Relaxed structures from a DFT study of Si in place of Hf at the 180° domain wall on (010) in polar orthorhombic (Pca21) Hf0.5Zr0.5O2

They can include metastable forms and reference structures, such as a clean host or a free molecule. Learned potentials proposed many of the starting structures, and made any amorphous part.

The defect with the wall at one place (Hf35O144SiZr36), relaxed in r2SCAN+rVV10:
216
Lattice="5.0325 5.3034 0 -5.0325 5.3034 0 -0.0003 -0.0012 45.9899" pbc="T T T"
O -1.247 4.188 0.033
O 3.785 4.188 0.033
O -3.787 6.382 0.022
O 1.245 6.381 0.023
Hf 0.046 2.604 1.22
Hf 0.046 7.908 1.221
Zr -2.418 5.43 1.255
Zr 2.615 5.43 1.255
O -0.757 0.855 2.313
O 1.756 2.006 2.267
O -0.757 6.159 2.313
O 1.756 7.309 2.267
O -0.817 3.536 2.817
O -0.817 8.839 2.817
O -3.337 4.62 2.868
O 1.696 4.62 2.868
Zr -2.52 2.853 3.915
Zr 2.513 2.853 3.915
Hf -0.006 5.217 3.937
Hf -0.006 10.52 3.937
O -1.24 1.524 4.96
O -3.771 6.551 4.958
O 1.261 6.551 4.958
O -1.241 6.828 4.96
O 1.258 3.905 5.288
O -1.242 4.168 5.289
O 3.79 4.168 5.289
O 1.258 9.208 5.288
Hf 0.007 2.554 6.318
Zr -2.507 5.518 6.325
Zr 2.525 5.518 6.325
Hf 0.006 7.858 6.318
O 1.79 2.017 7.325
O 1.79 7.32 7.325
O -0.716 0.804 7.352
O -0.716 6.107 7.352
O -0.717 3.455 7.994
O -3.244 4.669 8.021
O 1.789 4.669 8.021
O -0.717 8.759 7.994
Zr -2.51 2.866 9.021
Zr 2.523 2.866 9.021
Hf 0.004 5.205 9.027
Hf 0.004 10.509 9.027
O -1.246 1.516 10.057
O -3.778 6.557 10.058
O 1.254 6.557 10.058
O -1.246 6.82 10.057
O 1.258 3.899 10.388
O -1.244 4.176 10.386
O 3.788 4.176 10.386
O 1.258 9.202 10.388
Hf -0.012 2.566 11.408
Zr -2.525 5.504 11.43
Zr 2.507 5.504 11.43
Hf -0.012 7.869 11.408
O -0.822 0.884 12.527
O 1.691 1.969 12.477
O -0.822 6.186 12.526
O 1.69 7.273 12.477
O -0.764 3.506 13.034
O -0.765 8.81 13.033
O -3.284 4.658 13.079
O 1.748 4.658 13.079
Zr -2.428 2.78 14.091
Zr 2.605 2.781 14.091
Hf 0.036 5.255 14.125
Hf 0.036 10.558 14.124
O -1.258 1.538 15.313
O 1.234 3.73 15.324
O -1.257 6.842 15.31
O 1.233 9.033 15.325
O -1.264 4.252 15.37
O 3.77 4.252 15.37
O -3.803 6.444 15.376
O 1.229 6.444 15.38
Hf -0.064 2.725 16.567
Zr -2.635 5.204 16.602
Zr 2.4 5.204 16.602
Hf -0.065 8.027 16.567
O -1.768 3.328 17.62
O -1.768 8.633 17.619
O 0.744 4.469 17.663
O 0.748 9.768 17.67
O 0.802 1.786 18.155
O -1.708 6.019 18.203
O 3.318 6.016 18.212
O 0.802 7.092 18.161
Hf -0.02 0.106 19.285
Hf -0.018 5.417 19.279
Zr -2.54 7.783 19.259
Zr 2.492 7.786 19.261
O 1.215 3.805 20.311
O -1.292 4.096 20.307
O 3.748 4.088 20.316
O 1.211 9.094 20.327
O -1.288 1.435 20.631
O -3.814 6.449 20.623
O 1.211 6.459 20.642
O -1.282 6.741 20.621
Hf -0.042 2.781 21.667
Zr -2.539 5.121 21.675
Zr 2.478 5.117 21.672
Hf -0.028 8.056 21.681
O -1.789 3.338 22.715
O 0.723 4.521 22.718
O -1.771 8.658 22.699
O 0.756 9.783 22.749
O 0.704 1.866 23.285
O -1.751 6.003 23.312
O 3.215 6.015 23.355
O 0.706 7.191 23.377
Hf 4.941 5.396 24.313
Hf -0.043 5.397 24.39
Zr -2.546 7.742 24.357
Zr 2.461 7.786 24.409
O 1.226 3.757 25.444
O -1.316 4.12 25.449
O 3.748 4.1 25.422
O -3.755 6.287 25.504
O 1.244 6.33 25.734
O -1.272 6.763 25.722
O 1.233 8.984 25.66
O -1.275 1.44 25.776
Hf -0.021 2.769 26.758
Zr 2.588 5.104 26.832
Zr -2.649 5.195 26.883
Hf 0.016 7.899 26.882
O -1.604 8.689 27.845
O 1.241 1.644 27.863
O -1.584 3.405 27.933
O 0.991 4.3 27.974
O 0.817 9.661 28.201
O -1.406 6.077 28.288
O 1.128 6.931 28.316
O 3.768 5.982 28.53
Zr -2.588 7.67 29.306
Hf 0.059 5.308 29.449
Si -0.058 10.47 29.375
Zr 2.626 7.708 29.54
O -3.96 6.032 30.287
O -0.974 9.502 30.414
O 1.356 3.589 30.587
O -1.193 4.127 30.558
O 1.194 6.265 30.826
O -1.412 6.758 30.811
O 1.466 8.771 30.789
O -1.334 1.5 31.058
Zr -2.641 5.102 31.829
Zr 2.613 5.108 31.875
Hf -0.026 7.968 31.876
Hf -0.067 2.863 31.958
O 0.801 4.528 32.947
O -1.747 8.655 32.85
O 0.68 9.817 32.899
O -1.736 3.442 32.999
O 0.819 1.789 33.414
O -1.737 6.009 33.509
O 3.253 5.987 33.607
O 0.757 7.171 33.554
Zr -2.501 7.756 34.54
Hf -0.005 0.108 34.577
Hf -0.011 5.424 34.568
Zr 2.512 7.763 34.605
O 1.242 3.8 35.587
O -1.258 4.083 35.63
O 3.773 4.059 35.583
O 1.238 9.124 35.6
O -3.788 6.477 35.902
O -1.267 6.726 35.933
O -1.252 1.415 35.962
O 1.234 6.467 35.958
Hf -0.003 2.788 36.962
Zr -2.533 5.122 36.97
Zr 2.508 5.102 36.962
Hf -0.011 8.077 36.961
O -1.798 3.315 37.974
O 0.717 4.525 37.997
O -1.798 8.611 37.962
O 0.701 9.834 37.986
O 0.714 1.869 38.632
O 0.699 7.184 38.648
O -1.796 5.963 38.666
O 3.226 5.958 38.667
Hf -0.017 0.124 39.669
Hf -0.012 5.427 39.673
Zr -2.531 7.764 39.666
Zr 2.499 7.764 39.663
O 1.236 3.811 40.7
O -1.264 4.076 40.703
O 3.768 4.073 40.699
O 1.235 9.118 40.698
O -1.267 1.428 41.03
O -3.799 6.457 41.027
O 1.233 6.455 41.033
O -1.269 6.732 41.033
Hf -0.001 2.763 42.051
Zr -2.52 5.127 42.073
Zr 2.514 5.126 42.074
Hf 0.001 8.066 42.051
O -1.704 3.358 43.121
O -1.703 8.661 43.12
O 0.81 4.444 43.172
O 0.809 9.748 43.17
O 0.749 1.821 43.676
O -1.764 5.973 43.723
O 3.269 5.973 43.722
O 0.748 7.126 43.678
Zr 2.411 2.549 44.734
Zr 2.41 7.852 44.734
Hf -0.053 0.072 44.768
Hf -0.053 5.376 44.768
O -1.252 1.597 45.966
O 1.24 3.791 45.956
O -1.252 6.901 45.967
O 1.24 9.095 45.955

The defect with the wall at one place (Hf35O144SiZr36), relaxed in r2SCAN+rVV10:
216
Lattice="5.0325 5.3034 0 -5.0325 5.3034 0 -0.0003 -0.0012 45.9899" pbc="T T T"
O -1.275 4.161 0.028
O 3.757 4.162 0.024
O -3.815 6.354 0.018
O 1.219 6.353 0.018
Hf 0.02 2.579 1.216
Hf 0.019 7.88 1.216
Zr -2.445 5.401 1.251
Zr 2.59 5.402 1.25
O -0.793 0.837 2.318
O 1.723 1.972 2.267
O -0.789 6.136 2.312
O 1.722 7.277 2.268
O -0.848 3.514 2.809
O -0.847 8.819 2.803
O -3.364 4.589 2.861
O 1.663 4.586 2.852
Zr -2.537 2.819 3.91
Zr 2.494 2.822 3.907
Hf -0.028 5.189 3.928
Hf -0.026 10.499 3.933
O -1.256 1.511 4.975
O -3.794 6.517 4.964
O 1.247 6.51 4.956
O -1.261 6.801 4.959
O 1.237 3.864 5.269
O -1.256 4.146 5.29
O 3.768 4.156 5.272
O 1.242 9.17 5.279
Hf -0.018 2.549 6.329
Zr -2.523 5.489 6.321
Zr 2.493 5.485 6.323
Hf -0.004 7.824 6.316
O 1.726 1.948 7.347
O -0.768 6.084 7.366
O 4.232 6.125 7.397
O 1.744 7.268 7.364
O -0.749 8.739 7.934
O -0.751 3.414 8.026
O -3.26 4.59 8.003
O 1.706 4.602 7.961
Zr 2.5 2.863 9.005
Hf -0.002 5.207 9.039
Hf 0.045 10.512 8.962
Zr -2.506 2.819 9.058
O -3.794 6.505 10.07
O 1.27 6.485 10.097
O -1.272 6.847 10.092
O 3.71 4.317 10.153
O -1.279 1.621 10.308
O 1.226 3.842 10.371
O -1.29 4.274 10.383
O 1.23 9.165 10.425
Hf -0.024 7.835 11.407
Hf -0.061 2.706 11.531
Zr 2.603 5.409 11.532
Zr -2.633 5.5 11.481
O 1.558 1.915 12.494
O -1.287 8.96 12.512
O -1.036 6.304 12.622
O 1.538 7.199 12.582
O -0.863 0.943 12.85
O 1.361 4.527 12.937
O -1.173 3.673 12.965
O -3.814 4.622 13.178
Si 0.012 0.133 14.024
Zr 2.543 2.934 13.954
Hf -0.105 5.296 14.098
Zr -2.671 2.896 14.189
O 3.914 4.572 14.935
O 0.927 1.101 15.063
O 1.147 6.476 15.207
O -1.402 7.015 15.236
O -1.512 1.832 15.438
O 1.366 3.846 15.46
O -1.24 4.339 15.475
O 1.288 9.104 15.707
Hf -0.02 2.635 16.525
Zr -2.659 5.495 16.524
Zr 2.595 5.501 16.478
Hf 0.021 7.74 16.607
O -0.727 0.786 17.548
O 1.701 1.948 17.499
O -0.847 6.075 17.596
O 1.69 7.161 17.648
O -0.865 8.814 18.063
O -0.803 3.432 18.203
O 1.691 4.593 18.158
O -3.299 4.616 18.256
Zr 2.456 2.847 19.189
Hf -0.035 5.179 19.217
Hf -0.041 10.495 19.226
Zr -2.557 2.84 19.253
O -1.284 1.479 20.249
O -3.819 6.544 20.232
O -1.287 6.803 20.236
O 1.211 6.52 20.279
O 1.221 3.877 20.582
O -1.28 4.136 20.607
O 3.742 4.126 20.551
O 1.206 9.188 20.611
Hf -0.035 2.526 21.61
Zr -2.554 5.501 21.611
Zr 2.486 5.481 21.619
Hf -0.043 7.815 21.611
O 1.752 1.992 22.611
O -0.763 6.077 22.646
O 4.285 6.073 22.635
O 1.752 7.287 22.623
O -0.745 3.419 23.297
O -3.272 4.645 23.316
O 1.75 4.639 23.315
O -0.76 8.734 23.281
Zr -2.545 2.838 24.312
Zr 2.485 2.838 24.314
Hf -0.034 5.176 24.322
Hf -0.029 10.479 24.318
O -1.281 1.485 25.347
O -3.814 6.53 25.348
O -1.282 6.792 25.349
O 1.218 6.527 25.352
O 1.223 3.871 25.682
O -1.279 4.148 25.682
O 3.753 4.146 25.676
O 1.221 9.175 25.679
Hf -0.047 2.536 26.7
Zr -2.559 5.477 26.722
Zr 2.474 5.475 26.721
Hf -0.045 7.84 26.7
O 1.657 1.941 27.769
O -0.856 6.159 27.82
O 4.178 6.158 27.819
O 1.658 7.244 27.77
O -0.794 3.477 28.327
O -0.795 8.782 28.325
O -3.315 4.629 28.371
O 1.718 4.63 28.372
Zr -2.456 2.75 29.383
Zr 2.576 2.751 29.382
Hf 0.007 5.227 29.417
Hf 0.007 10.531 29.417
O -1.286 1.508 30.605
O 1.207 3.702 30.616
O -1.286 6.812 30.605
O 1.207 9.006 30.615
O -1.291 4.223 30.661
O 3.741 4.222 30.661
O -3.831 6.416 30.671
O 1.201 6.416 30.672
Hf -0.091 2.697 31.859
Zr -2.66 5.175 31.893
Zr 2.372 5.174 31.893
Hf -0.091 8 31.859
O -1.801 3.296 32.906
O -1.801 8.599 32.906
O 0.711 4.446 32.952
O 0.711 9.749 32.951
O 0.772 1.765 33.455
O -1.741 5.984 33.506
O 3.292 5.984 33.506
O 0.772 7.069 33.456
Hf -0.039 0.084 34.576
Hf -0.039 5.388 34.576
Zr -2.558 7.752 34.554
Zr 2.474 7.752 34.554
O 1.195 3.777 35.599
O -1.307 4.054 35.596
O 3.726 4.054 35.596
O 1.195 9.08 35.599
O -1.304 1.397 35.926
O -3.836 6.436 35.927
O 1.197 6.437 35.927
O -1.304 6.7 35.926
Hf -0.052 2.747 36.956
Zr -2.571 5.087 36.963
Zr 2.462 5.087 36.963
Hf -0.052 8.051 36.956
O -1.835 3.285 37.963
O 0.671 4.497 37.99
O -1.835 8.588 37.963
O 0.671 9.801 37.99
O 0.672 1.846 38.632
O 0.672 7.149 38.632
O -1.834 5.936 38.659
O 3.198 5.936 38.659
Hf -0.05 0.096 39.666
Hf -0.05 5.399 39.666
Zr -2.568 7.738 39.659
Zr 2.464 7.738 39.659
O 1.201 3.785 40.695
O -1.3 4.048 40.696
O 3.733 4.048 40.696
O 1.201 9.089 40.695
O -1.303 1.403 41.026
O -3.834 6.429 41.024
O 1.199 6.429 41.024
O -1.303 6.706 41.026
Hf -0.034 2.736 42.046
Hf -0.034 8.039 42.046
Zr -2.553 5.101 42.069
Zr 2.479 5.101 42.069
O -1.736 3.332 43.116
O -1.736 8.636 43.115
O 0.776 4.418 43.165
O 0.777 9.721 43.165
O 0.719 1.795 43.671
O -1.794 5.947 43.718
O 3.239 5.947 43.718
O 0.719 7.099 43.672
Zr 2.382 2.521 44.729
Zr 2.382 7.824 44.73
Hf -0.082 5.349 44.763
Hf 4.95 5.35 44.762
O 1.212 3.762 45.949
O -1.279 1.571 45.964
O -1.28 6.874 45.963
O 1.213 9.067 45.951

The defect with the wall at one place (Hf35O144SiZr36), relaxed in r2SCAN+rVV10:
216
Lattice="5.0325 5.3034 0 -5.0325 5.3034 0 -0.0003 -0.0012 45.9899" pbc="T T T"
O -1.25 4.194 0.032
O 3.783 4.194 0.032
O -3.801 6.386 0.018
O 1.232 6.386 0.018
Hf 0.035 2.605 1.216
Zr -2.431 5.431 1.249
Zr 2.601 5.431 1.249
Hf 0.035 7.909 1.216
O -0.77 0.854 2.314
O 1.742 2.002 2.27
O -0.77 6.157 2.314
O 1.742 7.306 2.27
O -0.826 3.531 2.82
O -0.826 8.835 2.82
O -3.345 4.62 2.87
O 1.688 4.62 2.87
Zr -2.529 2.849 3.914
Zr 2.503 2.849 3.914
Hf -0.017 5.214 3.935
Hf -0.017 10.518 3.935
O -1.253 1.521 4.967
O -3.784 6.545 4.965
O 1.249 6.545 4.965
O -1.253 6.824 4.967
O 1.25 3.898 5.292
O -1.25 4.166 5.293
O 3.782 4.166 5.293
O 1.25 9.201 5.292
Hf -0.004 2.55 6.321
Zr -2.519 5.511 6.329
Zr 2.513 5.511 6.329
Hf -0.004 7.853 6.321
O 1.774 2.008 7.336
O 1.775 7.312 7.336
O -0.731 0.8 7.362
O -0.731 6.104 7.363
O -0.731 3.449 8.002
O -3.256 4.661 8.03
O 1.776 4.661 8.029
O -0.73 8.752 8.002
Zr -2.521 2.859 9.027
Zr 2.512 2.858 9.027
Hf -0.007 5.197 9.033
Hf -0.007 10.501 9.033
O -1.261 1.509 10.071
O -3.792 6.545 10.074
O 1.24 6.546 10.073
O -1.261 6.812 10.073
O 1.248 3.886 10.399
O -1.254 4.17 10.398
O 3.779 4.169 10.398
O 1.248 9.191 10.401
Hf -0.025 2.556 11.419
Zr -2.539 5.492 11.444
Zr 2.495 5.494 11.441
Hf -0.023 7.859 11.419
O 1.671 1.954 12.497
O -0.84 6.18 12.547
O 4.195 6.177 12.544
O 1.673 7.26 12.496
O -0.782 3.496 13.047
O -0.777 8.801 13.048
O -3.298 4.645 13.101
O 1.734 4.644 13.093
Zr -2.441 2.769 14.107
Zr 2.598 2.768 14.1
Hf 0.021 5.236 14.137
Hf 0.022 10.545 14.14
O -1.277 1.525 15.326
O 1.226 3.706 15.34
O -1.278 6.829 15.329
O -1.273 4.235 15.394
O 3.763 4.236 15.396
O -3.826 6.413 15.413
O 1.208 6.42 15.401
O 1.22 9.012 15.356
Hf -0.073 2.698 16.588
Zr -2.645 5.179 16.628
Zr 2.384 5.186 16.619
Hf -0.08 7.997 16.586
O -1.762 3.309 17.658
O 0.748 4.435 17.684
O -1.757 8.63 17.658
O 0.778 9.709 17.746
O 0.805 1.75 18.167
O -1.703 6.011 18.205
O 3.319 6.012 18.218
O 0.797 7.054 18.174
Hf -0.053 0.081 19.298
Hf -0.031 5.377 19.299
Zr -2.547 7.758 19.277
Zr 2.449 7.766 19.282
O 1.193 3.763 20.33
O -1.331 4.085 20.331
O 3.722 4.091 20.354
O 1.177 9.036 20.459
O -1.313 1.424 20.645
O -3.832 6.397 20.633
O 1.208 6.38 20.643
O -1.287 6.722 20.627
Hf -0.063 2.745 21.657
Zr -2.591 5.077 21.718
Zr 2.492 5.094 21.733
Hf -0.066 7.995 21.758
O -1.771 3.319 22.714
O -1.831 8.562 22.675
O 0.791 4.399 22.783
O 0.677 9.781 22.985
O 0.648 1.712 23.259
O -1.655 5.978 23.253
O 0.885 7.059 23.282
O 3.464 5.883 23.429
Si -0.071 0.116 24.188
Zr -2.662 7.621 24.277
Hf 0.005 5.392 24.361
Zr 2.575 7.71 24.426
O -3.89 6.013 25.308
O -0.909 9.602 25.285
O -1.185 4.125 25.418
O 1.377 3.653 25.47
O 1.229 6.296 25.715
O -1.361 6.778 25.695
O 1.495 8.788 25.691
O -1.265 1.519 25.859
Zr -2.614 5.096 26.739
Zr 2.667 5.129 26.71
Hf -0.036 2.885 26.841
Hf -0.004 8.024 26.758
O -1.74 8.674 27.719
O 0.814 4.549 27.823
O 0.717 9.819 27.821
O -1.706 3.433 27.876
O 0.835 1.815 28.312
O -1.727 6.022 28.412
O 0.763 7.194 28.441
O 3.287 6.015 28.461
Hf 0.011 5.44 29.444
Zr -2.482 7.776 29.424
Hf 0.01 0.136 29.468
Zr 2.521 7.774 29.486
O 1.26 3.817 30.477
O -1.24 4.095 30.512
O 3.789 4.077 30.466
O 1.258 9.14 30.499
O -1.243 1.428 30.849
O -3.774 6.499 30.798
O 1.25 6.482 30.843
O -1.253 6.742 30.829
Hf 0.01 2.806 31.847
Zr 2.52 5.115 31.849
Hf 0.003 8.095 31.849
Zr -2.516 5.134 31.852
O -1.793 8.623 32.848
O -1.793 3.326 32.859
O 0.72 4.548 32.881
O 0.705 9.857 32.873
O 0.717 1.892 33.533
O 0.706 7.203 33.544
O -1.792 5.974 33.566
O 3.232 5.97 33.566
Hf -0.001 0.145 34.561
Hf 0.003 5.448 34.565
Zr -2.515 7.773 34.556
Zr 2.517 7.774 34.554
O 1.249 3.841 35.577
O -1.251 4.073 35.578
O 3.781 4.071 35.575
O 1.249 9.147 35.575
O -1.256 1.421 35.936
O -3.787 6.494 35.934
O 1.245 6.493 35.94
O -1.256 6.724 35.938
Hf -0.001 2.794 36.941
Zr -2.519 5.122 36.946
Zr 2.514 5.12 36.947
Hf 0 8.098 36.94
O -1.798 3.32 37.95
O -1.797 8.623 37.949
O 0.71 4.54 37.978
O 0.709 9.844 37.977
O 0.698 1.891 38.632
O 0.697 7.195 38.633
O -1.808 5.969 38.659
O 3.225 5.969 38.658
Zr -2.535 7.775 39.648
Zr 2.497 7.775 39.648
Hf -0.017 0.135 39.655
Hf -0.017 5.439 39.655
O 1.235 3.823 40.691
O -1.265 4.084 40.692
O 3.767 4.084 40.692
O 1.235 9.126 40.691
O -1.274 1.439 41.023
O -3.804 6.465 41.021
O 1.228 6.465 41.021
O -1.274 6.743 41.023
Hf -0.004 2.772 42.039
Hf -0.004 8.076 42.039
Zr -2.523 5.136 42.06
Zr 2.509 5.135 42.06
O -1.705 3.369 43.116
O -1.705 8.673 43.116
O -4.224 4.45 43.167
O 0.809 4.45 43.168
O 0.74 1.829 43.67
O -1.772 5.983 43.716
O 3.261 5.983 43.716
O 0.74 7.132 43.67
Zr 2.401 2.555 44.724
Zr 2.401 7.858 44.724
Hf -0.064 0.078 44.758
Hf -0.064 5.381 44.758
O -1.267 1.602 45.966
O 1.237 3.794 45.959
O -1.267 6.906 45.966
O 1.237 9.097 45.959

The defect with the wall at one place (Hf35O144SiZr36), relaxed in r2SCAN+rVV10:
216
Lattice="5.0325 5.3034 0 -5.0325 5.3034 0 -0.0003 -0.0012 45.9899" pbc="T T T"
O 1.231 3.783 0.003
O -3.796 6.373 0.007
O 1.237 6.373 0.007
O 1.231 9.086 0.003
Hf 0.05 2.563 1.231
Zr -2.446 5.393 1.248
Zr 2.587 5.393 1.248
Hf 0.05 7.866 1.231
O 1.744 1.939 2.278
O -0.762 6.092 2.307
O 4.271 6.092 2.307
O 1.745 7.243 2.277
O -0.825 3.473 2.822
O -0.825 8.777 2.822
O -3.34 4.556 2.869
O 1.692 4.556 2.869
Zr -2.522 2.791 3.926
Zr 2.51 2.791 3.926
Hf -0.011 5.156 3.936
Hf -0.012 10.459 3.936
O -1.241 1.456 4.965
O -3.771 6.481 4.964
O 1.262 6.481 4.963
O -1.241 6.759 4.964
O 1.256 3.837 5.295
O -1.243 4.098 5.293
O 3.79 4.098 5.293
O 1.256 9.14 5.295
Hf 0.011 2.477 6.325
Zr -2.506 5.445 6.335
Zr 2.526 5.445 6.335
Hf 0.011 7.78 6.325
O 1.802 1.944 7.327
O 1.802 7.248 7.327
O -0.701 6.021 7.352
O 4.331 6.021 7.353
O -0.709 3.37 8.008
O -3.233 4.59 8.037
O 1.799 4.59 8.036
O -0.709 8.673 8.008
Zr -2.509 2.784 9.037
Zr 2.524 2.785 9.036
Hf 0.003 5.113 9.039
Hf 0.004 10.416 9.039
O -3.771 6.482 10.049
O 1.263 6.482 10.048
O -1.24 6.713 10.048
O -1.24 1.409 10.05
O 1.26 3.83 10.409
O -1.24 4.059 10.41
O 3.792 4.061 10.409
O 1.26 9.133 10.41
Hf 0.01 2.449 11.417
Zr -2.507 5.427 11.428
Zr 2.524 5.428 11.427
Hf 0.009 7.753 11.418
O 1.808 1.923 12.418
O -0.695 5.997 12.444
O 1.806 7.226 12.422
O 4.332 6.002 12.452
O -0.695 3.344 13.109
O -3.217 4.571 13.135
O 1.813 4.571 13.132
O -0.696 8.647 13.106
Zr -2.49 2.756 14.131
Zr 2.536 2.76 14.13
Hf 0.016 5.09 14.132
Hf 0.015 10.395 14.134
O -3.767 6.451 15.148
O -1.23 6.693 15.149
O -1.228 1.403 15.175
O 1.273 6.447 15.157
O 1.268 3.794 15.49
O -1.224 4.05 15.511
O 3.804 4.054 15.501
O 1.272 9.092 15.492
Hf 0.014 2.457 16.536
Zr -2.508 5.4 16.518
Zr 2.519 5.396 16.531
Hf 0.019 7.735 16.517
O -3.267 7.158 17.531
O -0.768 6.011 17.587
O 4.253 6.042 17.626
O 1.745 7.146 17.591
O -0.706 3.319 18.231
O -3.239 4.452 18.171
O 1.761 4.501 18.167
O -0.72 8.637 18.156
Zr 2.557 2.718 19.219
Hf 0.066 5.157 19.226
Hf 0.096 10.388 19.157
Zr -2.449 2.7 19.266
O -3.687 6.343 20.179
O 1.327 6.365 20.343
O 3.78 4.251 20.442
O -1.196 6.85 20.404
O 1.261 3.732 20.525
O -1.269 4.265 20.519
O -1.257 1.558 20.622
O 1.272 9.001 20.613
Hf -0.095 2.792 21.738
Zr -2.687 5.336 21.726
Zr 2.528 5.283 21.747
Hf -0.079 7.915 21.745
O 1.324 1.694 22.669
O -1.561 8.84 22.767
O -1.496 3.608 22.981
O 1.073 4.311 22.993
O -1.283 6.294 23.018
O 1.289 6.937 22.984
O -4.163 4.423 23.131
O 3.86 6.162 23.361
Zr 2.41 2.547 24.167
Si 4.977 5.261 24.244
Hf -0.038 5.349 24.292
Zr 2.552 7.815 24.415
O -3.995 6.148 25.165
O 4.005 4.339 25.283
O 1.32 3.652 25.53
O -1.241 4.266 25.506
O 1.134 6.348 25.603
O -1.464 6.893 25.642
O 1.414 8.865 25.689
O -1.415 1.623 25.936
Zr -2.706 5.229 26.721
Zr 2.539 5.22 26.746
Hf -0.096 8.072 26.758
Hf -0.132 2.959 26.86
O 3.241 3.471 27.737
O 0.754 4.635 27.836
O 0.63 9.921 27.788
O -1.788 3.558 27.913
O 0.778 1.886 28.302
O -1.77 6.134 28.372
O 0.72 7.261 28.411
O 3.211 6.095 28.481
Zr -2.552 7.863 29.425
Hf -0.062 0.204 29.465
Hf -0.066 5.52 29.454
Zr 2.459 7.858 29.49
O 1.186 3.892 30.476
O -1.309 4.184 30.527
O 3.718 4.157 30.474
O 1.182 9.213 30.489
O 1.194 1.266 30.79
O 1.179 6.556 30.84
O -1.32 6.825 30.813
O -1.306 1.509 30.852
Hf -0.054 2.877 31.857
Zr -2.588 5.211 31.861
Zr 2.454 5.192 31.855
Hf -0.062 8.165 31.856
O 3.177 3.387 32.849
O -1.855 3.395 32.862
O 0.663 4.615 32.885
O 0.646 9.923 32.873
O 0.667 1.953 33.53
O 0.653 7.268 33.543
O -1.839 6.043 33.562
O 3.181 6.035 33.566
Hf -0.053 0.207 34.569
Hf -0.048 5.511 34.573
Zr -2.564 7.837 34.562
Zr 2.467 7.836 34.56
O 1.199 3.899 35.578
O -1.3 4.133 35.579
O 3.731 4.13 35.576
O 1.198 9.205 35.575
O -1.3 1.479 35.937
O 1.2 6.55 35.94
O -3.831 6.552 35.934
O -1.302 6.783 35.938
Hf -0.044 2.848 36.95
Hf -0.043 8.151 36.949
Zr -2.565 5.177 36.952
Zr 2.469 5.175 36.953
O 3.193 3.371 37.95
O -1.84 3.371 37.95
O 0.67 4.591 37.98
O 0.669 9.895 37.978
O 0.664 1.939 38.633
O 0.663 7.243 38.634
O -1.84 6.017 38.659
O 3.192 6.017 38.659
Hf -0.049 0.181 39.664
Hf -0.049 5.484 39.664
Zr -2.564 7.819 39.654
Zr 2.468 7.819 39.655
O 1.204 3.862 40.694
O -1.295 4.124 40.691
O 3.738 4.124 40.691
O 1.204 9.166 40.693
O -1.298 1.479 41.023
O -3.828 6.506 41.022
O 1.204 6.506 41.022
O -1.299 6.783 41.023
Hf -0.026 2.805 42.053
Zr -2.548 5.171 42.062
Zr 2.485 5.17 42.062
Hf -0.026 8.109 42.053
O -1.732 3.403 43.116
O -1.732 8.707 43.117
O -4.247 4.489 43.163
O 0.786 4.489 43.164
O 0.726 1.87 43.681
O -1.781 6.021 43.71
O 3.252 6.021 43.709
O 0.725 7.173 43.681
Zr 2.41 2.568 44.742
Zr 2.41 7.871 44.742
Hf -0.086 0.095 44.758
Hf -0.086 5.398 44.758
O -1.27 1.588 45.98
O -1.27 4.178 45.982
O 3.762 4.178 45.982
O -1.27 6.892 45.98
